Relaxed structures from a DFT study of AlH(CH3) adsorbed on Al-terminated θ-CuAl2(001) precovered with 21.9 Cu per nm²

They can include metastable forms and reference structures, such as a clean host or a free molecule. Learned potentials proposed many of the starting structures, and made any amorphous part.

A slab (Al65CCu56H4), relaxed in rev-vdW-DF2 with the first 48 atoms held:
126
Lattice="12.0884 0 0 0 12.0884 0 0 0 27.5" pbc="T T F"
Al 3.979 0.957 6
Al 10.023 0.957 6
Al 0.957 2.065 6
Al 7.001 2.065 6
Al 5.088 3.979 6
Al 11.132 3.979 6
Al 2.065 5.088 6
Al 8.11 5.088 6
Al 3.979 7.001 6
Al 10.023 7.001 6
Al 0.957 8.11 6
Al 7.001 8.11 6
Al 5.088 10.023 6
Al 11.132 10.023 6
Al 2.065 11.132 6
Al 8.11 11.132 6
Cu 0 0 7.218
Cu 6.044 0 7.218
Cu 3.022 3.022 7.218
Cu 9.066 3.022 7.218
Cu 0 6.044 7.218
Cu 6.044 6.044 7.218
Cu 3.022 9.066 7.218
Cu 9.066 9.066 7.218
Al 2.065 0.957 8.435
Al 8.11 0.957 8.435
Al 5.088 2.065 8.435
Al 11.132 2.065 8.435
Al 0.957 3.979 8.435
Al 7.001 3.979 8.435
Al 3.979 5.088 8.435
Al 10.023 5.088 8.435
Al 2.065 7.001 8.435
Al 8.11 7.001 8.435
Al 5.088 8.11 8.435
Al 11.132 8.11 8.435
Al 0.957 10.023 8.435
Al 7.001 10.023 8.435
Al 3.979 11.132 8.435
Al 10.023 11.132 8.435
Cu 0 0 9.653
Cu 6.044 0 9.653
Cu 3.022 3.022 9.653
Cu 9.066 3.022 9.653
Cu 0 6.044 9.653
Cu 6.044 6.044 9.653
Cu 3.022 9.066 9.653
Cu 9.066 9.066 9.653
Al 5.072 10.046 10.6
Al 3.967 0.914 10.817
Al 10.031 0.961 10.848
Al 5.094 3.913 10.847
Al 11.142 3.987 10.798
Al 2.035 5.034 10.821
Al 1.07 8.071 10.845
Al 6.996 8.102 10.754
Al 11.148 10.044 10.753
Al 8.164 11.125 10.836
Al 7.019 2.001 10.884
Al 0.946 2.055 10.872
Al 8.176 5.105 10.868
Al 4.043 6.997 10.856
Al 10.083 7.038 10.851
Al 2.079 11.135 10.856
Cu 12.064 0.003 12.114
Cu 2.958 2.98 12.115
Cu 9.077 3.022 12.118
Cu 6.113 5.878 12.118
Cu 0.01 6.066 12.139
Cu 9.114 9.028 12.092
Cu 3.175 9.082 12.089
Cu 6.091 11.878 12.135
Cu 11.531 8.535 12.643
Cu 2.359 6.674 12.711
Cu 5.637 9.27 12.755
Al 4.908 1.691 13.23
Al 6.705 3.635 13.327
Al 1.255 10.103 13.281
Al 1.996 0.941 13.375
Al 8.001 1.074 13.384
Al 11.033 1.833 13.413
Al 4.096 4.955 13.363
Al 7.402 7.636 13.375
Al 10.695 4.603 13.453
Al 3.967 11.036 13.462
Cu 8.335 5.341 13.581
Al 7.604 10.372 13.578
Al 10.298 10.685 13.585
Al 1.312 4.374 13.697
Al 9.94 7.247 13.905
Al 4.173 7.808 14.013
Al 0.575 7.244 14.456
Cu 3.204 2.917 14.586
Cu 9.127 3.065 14.603
Cu 5.994 6.036 14.665
Cu 12.065 11.994 14.658
Cu 6.069 12.033 14.789
Cu 2.592 6.148 15.234
Cu 12.013 9.447 15.191
Cu 3.787 0.654 15.339
Cu 11.698 3.322 15.348
Cu 6.356 8.707 15.279
Cu 8.616 11.714 15.275
Cu 5.52 2.546 15.441
Cu 2.082 11.059 15.424
Cu 2.359 8.643 15.589
Cu 8.883 9.222 15.57
Cu 1.368 1.585 15.725
Cu 8.095 6.87 15.728
Cu 10.341 1.284 15.824
Cu 7.311 4.297 15.837
Cu 9.828 5.156 15.759
Cu 4.432 10.125 15.753
Cu 7.705 1.677 16.022
Cu 4.399 4.712 15.951
Cu 1.894 3.985 16.245
Cu 0.113 5.599 16.154
Cu 10.647 7.538 16.18
Cu 4.526 7.365 16.305
Cu 10.56 10.911 16.347
H 6.664 2.897 16.68
Al 6.881 10.637 16.75
C 6.837 10.884 18.702
H 7.249 11.863 18.989
H 5.807 10.812 19.082
H 7.438 10.101 19.191

A slab (Al65CCu56H4), relaxed in rev-vdW-DF2 with the first 48 atoms held:
126
Lattice="12.0884 0 0 0 12.0884 0 0 0 27.5" pbc="T T F"
Al 3.979 0.957 6
Al 10.023 0.957 6
Al 0.957 2.065 6
Al 7.001 2.065 6
Al 5.088 3.979 6
Al 11.132 3.979 6
Al 2.065 5.088 6
Al 8.11 5.088 6
Al 3.979 7.001 6
Al 10.023 7.001 6
Al 0.957 8.11 6
Al 7.001 8.11 6
Al 5.088 10.023 6
Al 11.132 10.023 6
Al 2.065 11.132 6
Al 8.11 11.132 6
Cu 0 0 7.218
Cu 6.044 0 7.218
Cu 3.022 3.022 7.218
Cu 9.066 3.022 7.218
Cu 0 6.044 7.218
Cu 6.044 6.044 7.218
Cu 3.022 9.066 7.218
Cu 9.066 9.066 7.218
Al 2.065 0.957 8.435
Al 8.11 0.957 8.435
Al 5.088 2.065 8.435
Al 11.132 2.065 8.435
Al 0.957 3.979 8.435
Al 7.001 3.979 8.435
Al 3.979 5.088 8.435
Al 10.023 5.088 8.435
Al 2.065 7.001 8.435
Al 8.11 7.001 8.435
Al 5.088 8.11 8.435
Al 11.132 8.11 8.435
Al 0.957 10.023 8.435
Al 7.001 10.023 8.435
Al 3.979 11.132 8.435
Al 10.023 11.132 8.435
Cu 0 0 9.653
Cu 6.044 0 9.653
Cu 3.022 3.022 9.653
Cu 9.066 3.022 9.653
Cu 0 6.044 9.653
Cu 6.044 6.044 9.653
Cu 3.022 9.066 9.653
Cu 9.066 9.066 9.653
Al 11.149 9.995 10.649
Al 2.04 5.028 10.728
Al 4.039 7.022 10.746
Al 3.946 0.917 10.766
Al 10.043 0.99 10.76
Al 0.935 2.062 10.84
Al 6.992 2.078 10.843
Al 5.085 3.955 10.83
Al 11.158 3.968 10.809
Al 8.093 5.058 10.802
Al 7.121 8.012 10.817
Al 5.149 9.965 10.804
Al 8.113 11.131 10.809
Al 10.048 7.024 10.884
Al 1.023 8.102 10.919
Al 2.094 11.066 10.89
Cu 6.041 0.032 12.064
Cu 2.982 3.013 12.116
Cu 9.047 2.978 12.094
Cu 5.954 5.979 12.12
Cu 0.094 6.08 12.134
Cu 0.054 12.042 12.077
Cu 3.154 8.981 12.229
Cu 9.097 9.116 12.202
Cu 2.666 6.358 12.648
Cu 8.31 6.63 12.817
Cu 5.936 8.515 12.91
Cu 11.614 9.68 12.987
Al 9.781 11.598 12.983
Al 10.383 4.863 13.24
Al 4.611 1.521 13.337
Al 11.177 2.059 13.319
Al 1.804 1.183 13.351
Al 7.269 4.31 13.492
Al 4.322 4.647 13.535
Al 4.51 10.701 13.485
Al 7.502 1.464 13.614
Al 1.222 4.271 13.615
Al 7.333 10.577 13.55
Al 10.457 7.58 13.773
Al 1.123 7.823 13.796
Al 1.784 10.489 13.842
Al 4.065 7.767 14.379
Cu 11.774 11.909 14.483
Cu 9.162 3.135 14.55
Cu 6.148 6.237 14.628
Cu 9.577 9.812 14.728
Cu 3.121 2.8 14.844
Al 7.758 8.138 14.803
Cu 5.651 2.826 15.033
Cu 3.241 0.19 15.075
Cu 5.873 0.186 15.16
Cu 9.198 5.664 15.199
Cu 11.896 6.094 15.213
Cu 2.389 6.171 15.158
Cu 11.458 3.64 15.276
Cu 8.575 11.992 15.259
Cu 11.937 9.129 15.458
Cu 0.928 1.666 15.642
Cu 2.309 8.79 15.841
Cu 10.404 1.444 15.877
Cu 4.433 4.899 15.914
Cu 4.39 10.179 15.884
Cu 6.951 10.168 15.979
Cu 1.571 4.141 16.106
Cu 7.146 4.427 16.081
Cu 7.723 1.948 16.184
Cu 9.928 7.811 16.193
Cu 5.625 8.088 16.234
Cu 1.264 11.1 16.184
Cu 10.719 11.102 16.46
Cu 7.632 6.728 16.743
Al 9.451 3.786 16.968
H 7.394 3.227 17.239
C 10.038 3.961 18.835
H 10.853 4.699 18.897
H 10.413 3.002 19.223
H 9.209 4.299 19.475

A slab (Al65CCu56H4), relaxed in rev-vdW-DF2 with the first 48 atoms held:
126
Lattice="12.0884 0 0 0 12.0884 0 0 0 27.5" pbc="T T F"
Al 3.979 0.957 6
Al 10.023 0.957 6
Al 0.957 2.065 6
Al 7.001 2.065 6
Al 5.088 3.979 6
Al 11.132 3.979 6
Al 2.065 5.088 6
Al 8.11 5.088 6
Al 3.979 7.001 6
Al 10.023 7.001 6
Al 0.957 8.11 6
Al 7.001 8.11 6
Al 5.088 10.023 6
Al 11.132 10.023 6
Al 2.065 11.132 6
Al 8.11 11.132 6
Cu 0 0 7.218
Cu 6.044 0 7.218
Cu 3.022 3.022 7.218
Cu 9.066 3.022 7.218
Cu 0 6.044 7.218
Cu 6.044 6.044 7.218
Cu 3.022 9.066 7.218
Cu 9.066 9.066 7.218
Al 2.065 0.957 8.435
Al 8.11 0.957 8.435
Al 5.088 2.065 8.435
Al 11.132 2.065 8.435
Al 0.957 3.979 8.435
Al 7.001 3.979 8.435
Al 3.979 5.088 8.435
Al 10.023 5.088 8.435
Al 2.065 7.001 8.435
Al 8.11 7.001 8.435
Al 5.088 8.11 8.435
Al 11.132 8.11 8.435
Al 0.957 10.023 8.435
Al 7.001 10.023 8.435
Al 3.979 11.132 8.435
Al 10.023 11.132 8.435
Cu 0 0 9.653
Cu 6.044 0 9.653
Cu 3.022 3.022 9.653
Cu 9.066 3.022 9.653
Cu 0 6.044 9.653
Cu 6.044 6.044 9.653
Cu 3.022 9.066 9.653
Cu 9.066 9.066 9.653
Al 8.104 5.084 10.645
Al 2.096 5.066 10.73
Al 11.169 10.024 10.735
Al 10.01 0.978 10.822
Al 0.992 2.049 10.841
Al 6.994 2.085 10.841
Al 11.196 3.959 10.794
Al 10.035 6.992 10.788
Al 4.107 7.052 10.837
Al 7.053 8.118 10.804
Al 5.06 10.065 10.81
Al 2.105 11.146 10.766
Al 4 0.986 10.877
Al 5.132 3.978 10.854
Al 1.001 8.081 10.894
Al 8.083 11.173 10.863
Cu 3.058 3.027 12.099
Cu 9.099 3.196 12.092
Cu 0.081 6.01 12.127
Cu 9.135 9.197 12.108
Cu 0.035 12.083 12.102
Cu 5.971 0.039 12.152
Cu 6.249 6.027 12.165
Cu 3.028 9.066 12.188
Cu 2.465 6.571 12.602
Cu 5.438 8.416 12.662
Cu 8.744 5.639 12.915
Al 10.983 1.918 13.235
Cu 11.515 9.757 13.184
Al 9.857 11.468 13.247
Al 7.954 1.265 13.26
Al 4.246 4.895 13.3
Al 10.49 7.462 13.393
Al 7.212 10.249 13.45
Al 1.769 1.486 13.474
Al 6.9 3.947 13.468
Al 1.702 10.78 13.488
Al 4.781 1.912 13.577
Al 10.833 4.553 13.589
Al 1.511 4.438 13.673
Al 4.41 10.664 13.65
Al 7.56 7.555 13.843
Al 1.12 8.164 13.864
Al 3.709 7.506 14.494
Cu 6.187 0.053 14.646
Cu 9.064 3.213 14.575
Cu 9.229 9.305 14.612
Cu 0.05 0.179 14.712
Cu 5.744 6.198 14.885
Cu 12.022 6.173 14.947
Cu 0.269 2.761 15.089
Cu 5.595 8.854 15.099
Cu 2.807 0.04 15.242
Cu 2.858 2.885 15.244
Cu 8.519 12.039 15.262
Cu 5.259 3.782 15.373
Cu 7.101 2.191 15.494
Cu 9.511 6.569 15.48
Cu 3.354 5.363 15.576
Cu 11.349 8.408 15.601
Cu 3.086 9.57 15.564
Cu 10.327 1.478 15.741
Cu 7.694 4.915 15.724
Cu 0.827 10.194 15.776
Cu 10.534 10.845 15.93
Cu 4.714 1.424 16.028
Cu 10.642 4.343 16.061
Cu 1.752 7.392 16.088
Cu 7.389 10.099 16.156
Cu 1.185 4.678 16.272
Cu 7.366 7.473 16.309
Cu 4.907 10.997 16.253
Al 9.431 8.649 17.161
H 7.494 8.852 17.317
C 9.947 8.75 19.058
H 10.958 8.341 19.203
H 9.951 9.795 19.405
H 9.242 8.181 19.682

A slab (Al65CCu56H4), relaxed in rev-vdW-DF2 with the first 48 atoms held:
126
Lattice="12.0884 0 0 0 12.0884 0 0 0 27.5" pbc="T T F"
Al 3.979 0.957 6
Al 10.023 0.957 6
Al 0.957 2.065 6
Al 7.001 2.065 6
Al 5.088 3.979 6
Al 11.132 3.979 6
Al 2.065 5.088 6
Al 8.11 5.088 6
Al 3.979 7.001 6
Al 10.023 7.001 6
Al 0.957 8.11 6
Al 7.001 8.11 6
Al 5.088 10.023 6
Al 11.132 10.023 6
Al 2.065 11.132 6
Al 8.11 11.132 6
Cu 0 0 7.218
Cu 6.044 0 7.218
Cu 3.022 3.022 7.218
Cu 9.066 3.022 7.218
Cu 0 6.044 7.218
Cu 6.044 6.044 7.218
Cu 3.022 9.066 7.218
Cu 9.066 9.066 7.218
Al 2.065 0.957 8.435
Al 8.11 0.957 8.435
Al 5.088 2.065 8.435
Al 11.132 2.065 8.435
Al 0.957 3.979 8.435
Al 7.001 3.979 8.435
Al 3.979 5.088 8.435
Al 10.023 5.088 8.435
Al 2.065 7.001 8.435
Al 8.11 7.001 8.435
Al 5.088 8.11 8.435
Al 11.132 8.11 8.435
Al 0.957 10.023 8.435
Al 7.001 10.023 8.435
Al 3.979 11.132 8.435
Al 10.023 11.132 8.435
Cu 0 0 9.653
Cu 6.044 0 9.653
Cu 3.022 3.022 9.653
Cu 9.066 3.022 9.653
Cu 0 6.044 9.653
Cu 6.044 6.044 9.653
Cu 3.022 9.066 9.653
Cu 9.066 9.066 9.653
Al 2.059 5.083 10.644
Al 8.14 5.066 10.729
Al 5.126 10.024 10.736
Al 3.967 0.98 10.822
Al 0.948 2.086 10.839
Al 7.036 2.051 10.841
Al 5.151 3.96 10.794
Al 3.991 6.992 10.787
Al 10.152 7.052 10.837
Al 1.009 8.118 10.804
Al 11.104 10.066 10.81
Al 8.149 11.146 10.765
Al 10.044 0.987 10.878
Al 11.175 3.98 10.854
Al 7.045 8.081 10.893
Al 2.039 11.174 10.861
Cu 9.103 3.028 12.1
Cu 3.053 3.198 12.094
Cu 6.123 6.011 12.127
Cu 3.091 9.198 12.107
Cu 6.079 12.086 12.102
Cu 12.014 0.04 12.152
Cu 0.203 6.027 12.166
Cu 9.072 9.067 12.187
Cu 8.507 6.572 12.6
Cu 11.482 8.418 12.661
Cu 2.7 5.645 12.91
Al 4.939 1.918 13.24
Cu 5.469 9.761 13.188
Al 3.81 11.471 13.242
Al 1.905 1.268 13.258
Al 10.29 4.897 13.303
Al 4.445 7.466 13.393
Al 1.166 10.249 13.446
Al 7.816 1.488 13.474
Al 0.859 3.952 13.473
Al 7.747 10.783 13.486
Al 10.826 1.912 13.578
Al 4.784 4.555 13.588
Al 7.553 4.438 13.67
Al 10.453 10.667 13.651
Al 1.515 7.556 13.845
Al 7.165 8.168 13.865
Al 9.755 7.505 14.489
Cu 0.145 0.05 14.65
Cu 3.021 3.207 14.58
Cu 3.184 9.31 14.611
Cu 6.099 0.183 14.712
Cu 5.98 6.176 14.938
Cu 11.79 6.2 14.89
Cu 6.315 2.765 15.091
Cu 11.637 8.855 15.099
Cu 8.845 0.039 15.245
Cu 8.904 2.891 15.241
Cu 2.481 12.049 15.261
Cu 11.304 3.785 15.375
Cu 1.052 2.191 15.493
Cu 3.47 6.577 15.485
Cu 9.402 5.366 15.58
Cu 5.306 8.411 15.603
Cu 9.128 9.566 15.561
Cu 1.656 4.921 15.721
Cu 4.293 1.48 15.75
Cu 6.872 10.198 15.776
Cu 4.492 10.85 15.926
Cu 10.755 1.425 16.027
Cu 4.597 4.348 16.061
Cu 7.797 7.387 16.087
Cu 1.34 10.111 16.149
Cu 7.23 4.685 16.27
Cu 1.325 7.482 16.31
Cu 10.943 10.998 16.252
Al 3.387 8.666 17.161
H 1.446 8.862 17.312
C 3.884 8.8 19.062
H 4.938 8.524 19.209
H 3.747 9.832 19.421
H 3.256 8.136 19.675

A slab (Al65CCu56H4), relaxed in rev-vdW-DF2 with the first 48 atoms held:
126
Lattice="12.0884 0 0 0 12.0884 0 0 0 27.5" pbc="T T F"
Al 3.979 0.957 6
Al 10.023 0.957 6
Al 0.957 2.065 6
Al 7.001 2.065 6
Al 5.088 3.979 6
Al 11.132 3.979 6
Al 2.065 5.088 6
Al 8.11 5.088 6
Al 3.979 7.001 6
Al 10.023 7.001 6
Al 0.957 8.11 6
Al 7.001 8.11 6
Al 5.088 10.023 6
Al 11.132 10.023 6
Al 2.065 11.132 6
Al 8.11 11.132 6
Cu 0 0 7.218
Cu 6.044 0 7.218
Cu 3.022 3.022 7.218
Cu 9.066 3.022 7.218
Cu 0 6.044 7.218
Cu 6.044 6.044 7.218
Cu 3.022 9.066 7.218
Cu 9.066 9.066 7.218
Al 2.065 0.957 8.435
Al 8.11 0.957 8.435
Al 5.088 2.065 8.435
Al 11.132 2.065 8.435
Al 0.957 3.979 8.435
Al 7.001 3.979 8.435
Al 3.979 5.088 8.435
Al 10.023 5.088 8.435
Al 2.065 7.001 8.435
Al 8.11 7.001 8.435
Al 5.088 8.11 8.435
Al 11.132 8.11 8.435
Al 0.957 10.023 8.435
Al 7.001 10.023 8.435
Al 3.979 11.132 8.435
Al 10.023 11.132 8.435
Cu 0 0 9.653
Cu 6.044 0 9.653
Cu 3.022 3.022 9.653
Cu 9.066 3.022 9.653
Cu 0 6.044 9.653
Cu 6.044 6.044 9.653
Cu 3.022 9.066 9.653
Cu 9.066 9.066 9.653
Al 2.059 5.06 10.627
Al 5.099 10.036 10.662
Al 11.193 3.931 10.806
Al 8.105 5.056 10.771
Al 3.972 7.012 10.815
Al 1.02 8.122 10.806
Al 11.136 10.058 10.793
Al 8.156 11.129 10.798
Al 3.988 0.969 10.877
Al 10.038 0.961 10.851
Al 1.016 2.05 10.903
Al 7.002 2.043 10.853
Al 5.131 3.981 10.855
Al 10.146 7.039 10.857
Al 7.027 8.12 10.936
Al 2.081 11.179 10.859
Cu 12.06 0.023 12.096
Cu 9.03 2.973 12.067
Cu 3.088 3.145 12.137
Cu 0.203 6.041 12.118
Cu 6.015 6.066 12.14
Cu 9.162 9.071 12.092
Cu 3.1 9.201 12.133
Cu 6.112 12.01 12.133
Cu 8.434 6.644 12.613
Cu 11.531 8.45 12.727
Cu 2.736 5.66 12.832
Cu 5.569 9.52 12.957
Al 10.203 4.954 13.091
Al 5.121 1.971 13.223
Al 11.079 2.061 13.323
Al 2.053 1.136 13.387
Al 8.069 1.155 13.444
Al 0.921 3.976 13.388
Al 1.211 10.265 13.395
Al 3.934 11.286 13.433
Al 7.734 10.471 13.506
Al 4.271 7.538 13.572
Al 7.339 4.527 13.655
Al 10.418 10.677 13.672
Al 4.706 4.733 13.816
Al 1.515 7.551 13.783
Al 6.89 7.773 14.098
Al 9.676 7.933 14.332
Cu 0.053 0.124 14.533
Cu 9.108 3.149 14.549
Cu 11.66 6.257 14.595
Cu 6.211 0.042 14.725
Cu 3.051 3.151 14.663
Cu 9.211 5.636 15.235
Cu 11.933 9.104 15.202
Cu 3.996 0.996 15.303
Cu 11.245 3.941 15.294
Cu 2.726 9.027 15.323
Cu 0.886 2.234 15.379
Cu 5.559 3.026 15.415
Cu 2.186 11.452 15.375
Cu 8.733 11.697 15.376
Cu 3.301 6.463 15.485
Cu 10.391 1.447 15.71
Cu 1.462 4.829 15.697
Cu 5.838 5.903 15.706
Cu 6.944 9.836 15.773
Cu 4.557 10.629 15.777
Cu 7.67 1.728 15.944
Cu 5.103 8.226 15.867
Cu 7.545 4.234 16.203
Cu 9.338 9.442 16.214
Cu 1.088 7.24 16.268
Cu 7.847 7.426 16.277
Cu 10.994 11.163 16.292
Cu 10.591 7.348 16.515
Al 3.768 4.401 16.73
H 6.637 2.879 16.77
C 3.969 3.93 18.631
H 4.338 2.901 18.75
H 3 4.018 19.146
H 4.681 4.612 19.118

A slab (Al64Cu56), relaxed in rev-vdW-DF2 with the first 48 atoms held:
120
Lattice="12.0884 0 0 0 12.0884 0 0 0 27.5" pbc="T T F"
Al 3.979 0.957 6
Al 10.023 0.957 6
Al 0.957 2.065 6
Al 7.001 2.065 6
Al 5.088 3.979 6
Al 11.132 3.979 6
Al 2.065 5.088 6
Al 8.11 5.088 6
Al 3.979 7.001 6
Al 10.023 7.001 6
Al 0.957 8.11 6
Al 7.001 8.11 6
Al 5.088 10.023 6
Al 11.132 10.023 6
Al 2.065 11.132 6
Al 8.11 11.132 6
Cu 0 0 7.218
Cu 6.044 0 7.218
Cu 3.022 3.022 7.218
Cu 9.066 3.022 7.218
Cu 0 6.044 7.218
Cu 6.044 6.044 7.218
Cu 3.022 9.066 7.218
Cu 9.066 9.066 7.218
Al 2.065 0.957 8.435
Al 8.11 0.957 8.435
Al 5.088 2.065 8.435
Al 11.132 2.065 8.435
Al 0.957 3.979 8.435
Al 7.001 3.979 8.435
Al 3.979 5.088 8.435
Al 10.023 5.088 8.435
Al 2.065 7.001 8.435
Al 8.11 7.001 8.435
Al 5.088 8.11 8.435
Al 11.132 8.11 8.435
Al 0.957 10.023 8.435
Al 7.001 10.023 8.435
Al 3.979 11.132 8.435
Al 10.023 11.132 8.435
Cu 0 0 9.653
Cu 6.044 0 9.653
Cu 3.022 3.022 9.653
Cu 9.066 3.022 9.653
Cu 0 6.044 9.653
Cu 6.044 6.044 9.653
Cu 3.022 9.066 9.653
Cu 9.066 9.066 9.653
Al 11.157 10.008 10.647
Al 2.024 5.04 10.656
Al 4.015 7.015 10.723
Al 3.938 0.932 10.791
Al 10.053 0.998 10.809
Al 0.94 2.068 10.833
Al 6.988 2.088 10.844
Al 11.155 3.963 10.814
Al 8.093 5.085 10.811
Al 7.123 8.028 10.826
Al 5.154 9.979 10.845
Al 8.138 11.158 10.81
Al 5.065 3.963 10.863
Al 10.049 7.012 10.886
Al 1.012 8.097 10.912
Al 2.101 11.064 10.892
Cu 6.032 0.065 12.087
Cu 9.045 3.008 12.089
Cu 2.943 3.12 12.126
Cu 0.099 6.025 12.128
Cu 5.908 5.986 12.112
Cu 0.057 12.057 12.07
Cu 3.182 8.945 12.224
Cu 9.196 9.117 12.162
Cu 2.746 6.131 12.641
Cu 8.277 6.706 12.855
Cu 5.963 8.456 12.948
Cu 11.757 9.607 12.95
Al 9.903 11.553 13.077
Al 10.295 4.89 13.211
Al 1.873 1.155 13.293
Al 4.654 1.71 13.309
Al 11.166 2.099 13.356
Al 7.124 4.152 13.369
Al 7.399 10.491 13.414
Al 7.796 1.278 13.51
Al 4.591 10.65 13.549
Al 1.091 4.192 13.682
Al 4.387 4.592 13.722
Al 1.203 7.655 13.732
Al 10.511 7.498 13.776
Al 1.894 10.378 13.864
Al 4.033 7.649 14.309
Cu 6.354 6.297 14.501
Cu 12.036 11.835 14.497
Cu 9.05 3.199 14.59
Cu 9.675 9.686 14.622
Cu 5.907 0.312 14.911
Cu 3.009 2.815 14.901
Cu 3.276 0.17 15.035
Cu 2.569 5.852 15.12
Al 7.748 8.245 15.055
Cu 5.521 2.871 15.231
Cu 9.273 5.692 15.241
Cu 0.697 1.898 15.399
Cu 11.208 3.85 15.366
Cu 11.945 8.904 15.415
Cu 8.395 11.647 15.372
Cu 10.245 1.221 15.538
Cu 12.041 6.263 15.521
Cu 6.193 10.068 15.542
Cu 3.768 9.871 15.806
Cu 7.287 4.329 15.936
Cu 7.65 1.815 15.966
Cu 2.104 8.128 16.018
Cu 4.846 5.259 16.084
Cu 1.357 4.151 16.208
Cu 1.355 10.669 16.218
Cu 9.891 7.794 16.266
Cu 5.392 7.866 16.273
Cu 10.792 10.956 16.335
Cu 7.503 6.591 16.754
